Relaxed structures from a DFT study of P substituting for Si at the (112)[1-10] symmetric tilt grain boundary in C11b WSi2

They can include metastable forms and reference structures, such as a clean host or a free molecule. Learned potentials proposed many of the starting structures, and made any amorphous part.

A slab (PSi111W56), relaxed in r2SCAN with the first 20 atoms held:
168
Lattice="9.0838 0 0 4.5419 9.0292 0 0 0 40.47" pbc="T T F"
Si 5.676 2.762 17.906
Si 10.218 2.762 17.906
Si 5.676 7.276 17.906
Si 10.218 7.276 17.906
Si 3.405 4.038 18.129
Si 7.947 4.038 18.129
Si 7.947 8.552 18.129
Si 12.489 8.552 18.129
W 1.134 0.542 19.252
W 5.676 0.542 19.252
W 5.676 5.057 19.252
W 10.218 5.057 19.252
Si 3.405 4.036 20.371
Si 7.947 4.036 20.371
Si 7.947 8.551 20.371
Si 12.489 8.551 20.371
Si 5.676 2.761 20.596
Si 10.218 2.761 20.596
Si 5.676 7.275 20.596
Si 10.218 7.275 20.596
Si 3.405 2.213 6.502
Si 7.947 2.213 6.502
Si 3.405 6.727 6.502
Si 7.947 6.727 6.502
W 5.676 2.813 7.374
W 10.218 2.813 7.374
W 5.676 7.327 7.374
W 10.218 7.327 7.374
Si 3.405 4.01 7.986
Si 7.947 4.01 7.986
Si 7.947 8.525 7.986
Si 12.489 8.525 7.986
Si 1.134 0.601 8.485
Si 5.676 0.601 8.485
Si 5.676 5.115 8.485
Si 10.218 5.115 8.485
W 3.405 1.74 9.262
W 7.947 1.74 9.262
W 3.405 6.254 9.262
W 7.947 6.254 9.262
Si 5.676 2.853 9.885
Si 10.218 2.853 9.885
Si 5.676 7.367 9.885
Si 10.218 7.367 9.885
Si 3.405 3.996 10.536
Si 7.947 3.996 10.536
Si 7.947 8.51 10.536
Si 12.489 8.51 10.536
W 1.134 0.605 11.21
W 5.676 0.605 11.21
W 5.676 5.119 11.21
W 10.218 5.119 11.21
Si 3.405 1.728 11.841
Si 7.947 1.728 11.841
Si 3.405 6.243 11.841
Si 7.947 6.243 11.841
Si 5.676 2.862 12.528
Si 10.218 2.862 12.528
Si 5.676 7.376 12.528
Si 10.218 7.376 12.528
W 3.405 3.992 13.151
W 7.947 3.992 13.151
W 7.947 8.507 13.151
W 12.489 8.507 13.151
Si 1.134 0.593 13.814
Si 5.676 0.593 13.814
Si 5.676 5.108 13.814
Si 10.218 5.108 13.814
Si 3.405 1.728 14.492
Si 7.947 1.728 14.492
Si 3.405 6.243 14.492
Si 7.947 6.243 14.492
W 5.676 2.853 15.151
W 10.218 2.853 15.151
W 5.676 7.368 15.151
W 10.218 7.368 15.151
Si 3.405 3.989 15.692
Si 7.947 3.989 15.692
Si 7.947 8.503 15.692
Si 12.489 8.503 15.692
Si 1.134 0.586 16.48
Si 5.676 0.586 16.48
Si 5.676 5.101 16.48
Si 10.218 5.101 16.48
W 3.405 1.722 17.04
W 7.947 1.722 17.04
W 3.405 6.237 17.039
W 7.947 6.237 17.04
W 3.405 1.721 21.465
W 7.947 1.721 21.465
W 3.405 6.235 21.465
W 7.947 6.235 21.465
Si 1.134 0.585 22.017
Si 5.676 0.585 22.017
Si 5.676 5.099 22.017
Si 10.218 5.1 22.017
Si 3.405 3.987 22.809
Si 7.947 3.987 22.809
Si 7.947 8.502 22.808
Si 12.489 8.502 22.808
W 5.676 2.852 23.353
W 10.218 2.852 23.353
W 5.676 7.367 23.352
W 10.218 7.367 23.353
Si 3.405 1.73 24.01
Si 7.947 1.73 24.01
Si 3.405 6.245 24.01
Si 7.947 6.245 24.01
Si 1.134 0.592 24.68
Si 5.676 0.592 24.682
Si 5.676 5.107 24.682
Si 10.218 5.107 24.683
W 3.405 3.993 25.356
W 7.947 3.993 25.356
W 7.947 8.508 25.356
W 12.489 8.508 25.356
Si 5.676 2.869 25.974
Si 10.218 2.87 25.974
Si 5.676 7.385 25.973
Si 10.218 7.385 25.974
Si 3.405 1.733 26.659
Si 7.947 1.733 26.659
Si 3.404 6.247 26.658
Si 7.947 6.247 26.658
W 1.134 0.614 27.293
W 5.676 0.614 27.295
W 5.676 5.129 27.294
W 10.218 5.13 27.295
Si 3.405 4.004 27.957
Si 7.947 4.004 27.957
Si 7.949 8.517 27.955
Si 12.487 8.517 27.955
Si 5.676 2.865 28.621
Si 10.218 2.87 28.62
Si 5.676 7.377 28.617
Si 10.218 7.379 28.621
W 3.403 1.742 29.262
W 7.949 1.742 29.262
W 3.41 6.259 29.261
W 7.942 6.259 29.261
Si 1.134 0.618 29.893
Si 5.676 0.619 29.918
Si 5.676 5.136 29.916
Si 10.218 5.139 29.922
Si 3.404 3.994 30.586
Si 7.948 3.994 30.586
Si 7.951 8.507 30.585
Si 12.485 8.507 30.585
W 5.676 2.88 31.199
W 10.218 2.886 31.203
W 5.676 7.402 31.223
W 10.218 7.394 31.201
Si 3.417 1.75 31.981
Si 7.934 1.751 31.981
Si 3.399 6.256 31.974
Si 7.953 6.256 31.974
Si 1.134 0.659 32.402
Si 5.676 0.638 32.475
Si 5.676 5.136 32.465
Si 10.218 5.158 32.483
W 3.405 3.954 33.095
W 7.946 3.954 33.095
W 7.932 8.473 33.088
W 12.503 8.473 33.088
P 5.676 8.032 33.917
Si 5.675 3.367 33.979
Si 10.217 3.389 33.991
Si 10.218 7.875 33.956

A slab (PSi111W56), relaxed in r2SCAN with the first 20 atoms held:
168
Lattice="9.0838 0 0 4.5419 9.0292 0 0 0 40.47" pbc="T T F"
Si 5.676 2.762 17.906
Si 10.218 2.762 17.906
Si 5.676 7.276 17.906
Si 10.218 7.276 17.906
Si 3.405 4.038 18.129
Si 7.947 4.038 18.129
Si 7.947 8.552 18.129
Si 12.489 8.552 18.129
W 1.134 0.542 19.252
W 5.676 0.542 19.252
W 5.676 5.057 19.252
W 10.218 5.057 19.252
Si 3.405 4.036 20.371
Si 7.947 4.036 20.371
Si 7.947 8.551 20.371
Si 12.489 8.551 20.371
Si 5.676 2.761 20.596
Si 10.218 2.761 20.596
Si 5.676 7.275 20.596
Si 10.218 7.275 20.596
Si 3.405 2.213 6.502
Si 7.947 2.213 6.502
Si 3.405 6.728 6.502
Si 7.947 6.728 6.502
W 5.676 2.813 7.374
W 10.218 2.813 7.374
W 5.676 7.328 7.374
W 10.218 7.328 7.374
Si 3.405 4.011 7.986
Si 7.947 4.011 7.986
Si 7.947 8.525 7.986
Si 12.489 8.525 7.986
Si 1.134 0.601 8.485
Si 5.676 0.601 8.485
Si 5.676 5.116 8.485
Si 10.218 5.116 8.485
W 3.405 1.74 9.262
W 7.947 1.74 9.262
W 3.405 6.255 9.262
W 7.947 6.255 9.262
Si 5.676 2.853 9.885
Si 10.218 2.853 9.885
Si 5.676 7.367 9.885
Si 10.218 7.367 9.885
Si 3.405 3.996 10.537
Si 7.947 3.996 10.537
Si 7.947 8.511 10.537
Si 12.489 8.511 10.537
W 1.134 0.605 11.21
W 5.676 0.605 11.21
W 5.676 5.119 11.21
W 10.218 5.119 11.21
Si 3.405 1.729 11.841
Si 7.947 1.729 11.841
Si 3.405 6.243 11.841
Si 7.947 6.243 11.841
Si 5.676 2.862 12.528
Si 10.218 2.862 12.528
Si 5.676 7.377 12.528
Si 10.218 7.377 12.528
W 3.405 3.992 13.151
W 7.947 3.992 13.151
W 7.947 8.507 13.151
W 12.489 8.507 13.151
Si 1.134 0.593 13.814
Si 5.676 0.593 13.814
Si 5.676 5.108 13.814
Si 10.218 5.108 13.814
Si 3.405 1.728 14.492
Si 7.947 1.728 14.492
Si 3.405 6.243 14.492
Si 7.947 6.243 14.492
W 5.676 2.853 15.151
W 10.218 2.853 15.151
W 5.676 7.368 15.151
W 10.218 7.368 15.151
Si 3.405 3.989 15.692
Si 7.947 3.989 15.692
Si 7.947 8.503 15.692
Si 12.489 8.503 15.692
Si 1.134 0.586 16.48
Si 5.676 0.586 16.48
Si 5.676 5.101 16.48
Si 10.218 5.101 16.48
W 3.405 1.722 17.04
W 7.947 1.722 17.04
W 3.405 6.237 17.04
W 7.947 6.237 17.04
W 3.405 1.721 21.465
W 7.947 1.721 21.465
W 3.405 6.235 21.465
W 7.947 6.235 21.465
Si 1.134 0.585 22.017
Si 5.676 0.585 22.017
Si 5.676 5.1 22.017
Si 10.218 5.1 22.018
Si 3.405 3.988 22.809
Si 7.947 3.988 22.809
Si 7.947 8.502 22.808
Si 12.489 8.502 22.808
W 5.676 2.853 23.353
W 10.218 2.853 23.353
W 5.676 7.367 23.353
W 10.218 7.367 23.353
Si 3.405 1.731 24.009
Si 7.947 1.731 24.009
Si 3.405 6.246 24.01
Si 7.947 6.246 24.01
Si 1.134 0.593 24.68
Si 5.676 0.593 24.681
Si 5.676 5.107 24.682
Si 10.218 5.107 24.683
W 3.405 3.994 25.357
W 7.947 3.994 25.357
W 7.947 8.509 25.356
W 12.488 8.509 25.356
Si 5.676 2.871 25.972
Si 10.218 2.871 25.975
Si 5.676 7.386 25.974
Si 10.218 7.385 25.973
Si 3.404 1.734 26.657
Si 7.947 1.734 26.657
Si 3.404 6.248 26.66
Si 7.947 6.248 26.66
W 1.134 0.616 27.292
W 5.676 0.616 27.295
W 5.676 5.13 27.295
W 10.218 5.131 27.298
Si 3.405 4.005 27.956
Si 7.947 4.005 27.956
Si 7.947 8.519 27.953
Si 12.489 8.52 27.953
Si 5.676 2.868 28.617
Si 10.218 2.869 28.627
Si 5.676 7.379 28.619
Si 10.218 7.38 28.618
W 3.401 1.745 29.262
W 7.951 1.745 29.262
W 3.411 6.26 29.263
W 7.941 6.26 29.263
Si 1.134 0.621 29.894
Si 5.676 0.623 29.912
Si 5.676 5.132 29.915
Si 10.218 5.131 29.926
Si 3.397 3.996 30.585
Si 7.956 3.996 30.585
Si 7.959 8.507 30.572
Si 12.477 8.507 30.572
W 5.676 2.888 31.195
W 10.218 2.868 31.222
W 5.676 7.436 31.223
W 10.218 7.396 31.197
Si 3.447 1.761 31.966
Si 7.905 1.761 31.966
Si 3.399 6.27 31.986
Si 7.953 6.27 31.986
P 1.134 0.572 32.475
Si 5.676 0.643 32.463
Si 5.676 5.157 32.475
Si 10.218 5.159 32.475
W 3.402 3.957 33.092
W 7.949 3.957 33.092
W 7.933 8.493 33.078
W 12.502 8.493 33.077
Si 5.676 3.368 33.973
Si 10.218 3.396 33.987
Si 5.676 7.853 33.99
Si 10.218 7.894 33.953

A slab (PSi111W56), relaxed in r2SCAN with the first 20 atoms held:
168
Lattice="9.0838 0 0 4.5419 9.0292 0 0 0 40.47" pbc="T T F"
Si 5.676 2.762 17.906
Si 10.218 2.762 17.906
Si 5.676 7.276 17.906
Si 10.218 7.276 17.906
Si 3.405 4.038 18.129
Si 7.947 4.038 18.129
Si 7.947 8.552 18.129
Si 12.489 8.552 18.129
W 1.134 0.542 19.252
W 5.676 0.542 19.252
W 5.676 5.057 19.252
W 10.218 5.057 19.252
Si 3.405 4.036 20.371
Si 7.947 4.036 20.371
Si 7.947 8.551 20.371
Si 12.489 8.551 20.371
Si 5.676 2.761 20.596
Si 10.218 2.761 20.596
Si 5.676 7.275 20.596
Si 10.218 7.275 20.596
Si 3.405 2.213 6.502
Si 7.947 2.213 6.502
Si 3.405 6.728 6.502
Si 7.947 6.727 6.502
W 5.676 2.813 7.374
W 10.218 2.813 7.374
W 5.676 7.327 7.374
W 10.218 7.327 7.374
Si 3.406 4.01 7.986
Si 7.947 4.01 7.986
Si 7.947 8.525 7.986
Si 12.489 8.525 7.986
Si 1.135 0.601 8.485
Si 5.676 0.601 8.485
Si 5.676 5.115 8.485
Si 10.218 5.115 8.485
W 3.406 1.74 9.262
W 7.947 1.74 9.262
W 3.406 6.254 9.262
W 7.947 6.254 9.262
Si 5.676 2.853 9.885
Si 10.218 2.853 9.885
Si 5.677 7.367 9.885
Si 10.218 7.367 9.885
Si 3.405 3.996 10.536
Si 7.947 3.996 10.536
Si 7.947 8.51 10.536
Si 12.489 8.51 10.536
W 1.135 0.605 11.21
W 5.677 0.605 11.21
W 5.677 5.119 11.21
W 10.218 5.119 11.21
Si 3.405 1.728 11.841
Si 7.947 1.728 11.841
Si 3.405 6.243 11.841
Si 7.947 6.243 11.841
Si 5.676 2.862 12.528
Si 10.218 2.862 12.528
Si 5.676 7.376 12.528
Si 10.218 7.376 12.528
W 3.405 3.992 13.151
W 7.947 3.992 13.151
W 7.947 8.507 13.151
W 12.489 8.507 13.151
Si 1.134 0.593 13.814
Si 5.676 0.593 13.814
Si 5.676 5.108 13.814
Si 10.218 5.108 13.814
Si 3.405 1.728 14.492
Si 7.947 1.728 14.492
Si 3.405 6.243 14.492
Si 7.947 6.243 14.492
W 5.676 2.853 15.151
W 10.218 2.853 15.151
W 5.676 7.368 15.151
W 10.218 7.368 15.151
Si 3.405 3.989 15.692
Si 7.947 3.989 15.692
Si 7.947 8.503 15.692
Si 12.489 8.503 15.692
Si 1.134 0.586 16.48
Si 5.676 0.586 16.48
Si 5.676 5.101 16.48
Si 10.218 5.101 16.48
W 3.405 1.722 17.04
W 7.947 1.722 17.04
W 3.405 6.237 17.04
W 7.947 6.237 17.04
W 3.405 1.721 21.465
W 7.947 1.721 21.465
W 3.405 6.236 21.465
W 7.947 6.235 21.465
Si 1.134 0.585 22.017
Si 5.676 0.585 22.017
Si 5.676 5.1 22.017
Si 10.218 5.1 22.017
Si 3.405 3.987 22.808
Si 7.947 3.987 22.809
Si 7.947 8.502 22.808
Si 12.489 8.502 22.809
W 5.676 2.852 23.353
W 10.218 2.852 23.353
W 5.676 7.367 23.353
W 10.218 7.367 23.353
Si 3.405 1.731 24.009
Si 7.947 1.731 24.01
Si 3.405 6.245 24.01
Si 7.947 6.245 24.01
Si 1.134 0.592 24.681
Si 5.676 0.592 24.681
Si 5.676 5.107 24.683
Si 10.217 5.107 24.683
W 3.405 3.994 25.356
W 7.946 3.994 25.357
W 7.947 8.509 25.356
W 12.488 8.509 25.357
Si 5.676 2.87 25.973
Si 10.217 2.87 25.973
Si 5.676 7.385 25.974
Si 10.217 7.385 25.974
Si 3.405 1.733 26.657
Si 7.947 1.733 26.66
Si 3.405 6.248 26.658
Si 7.947 6.248 26.661
W 1.136 0.616 27.295
W 5.674 0.616 27.295
W 5.676 5.128 27.295
W 10.217 5.128 27.295
Si 3.405 4.005 27.948
Si 7.947 4.002 27.956
Si 7.947 8.519 27.95
Si 12.489 8.521 27.956
Si 5.676 2.864 28.62
Si 10.217 2.864 28.62
Si 5.674 7.379 28.619
Si 10.219 7.379 28.619
W 3.405 1.746 29.277
W 7.947 1.75 29.267
W 3.405 6.265 29.259
W 7.947 6.257 29.261
Si 1.125 0.615 29.912
Si 5.684 0.615 29.912
Si 5.682 5.14 29.923
Si 10.211 5.14 29.923
Si 3.405 4.029 30.548
Si 7.947 3.998 30.592
Si 7.947 8.486 30.558
Si 12.489 8.507 30.59
W 5.647 2.87 31.204
W 10.246 2.87 31.204
W 5.68 7.396 31.203
W 10.214 7.396 31.203
P 3.404 1.773 31.943
Si 7.946 1.752 31.983
Si 3.405 6.255 31.984
Si 7.947 6.288 32.021
Si 1.093 0.646 32.48
Si 5.716 0.646 32.48
Si 5.669 5.147 32.481
Si 10.224 5.147 32.481
W 3.404 3.892 33.062
W 7.946 3.959 33.092
W 12.488 8.457 33.099
W 7.946 8.557 33.063
Si 5.682 3.348 33.972
Si 10.21 3.348 33.972
Si 5.7 7.896 33.968
Si 10.192 7.896 33.968
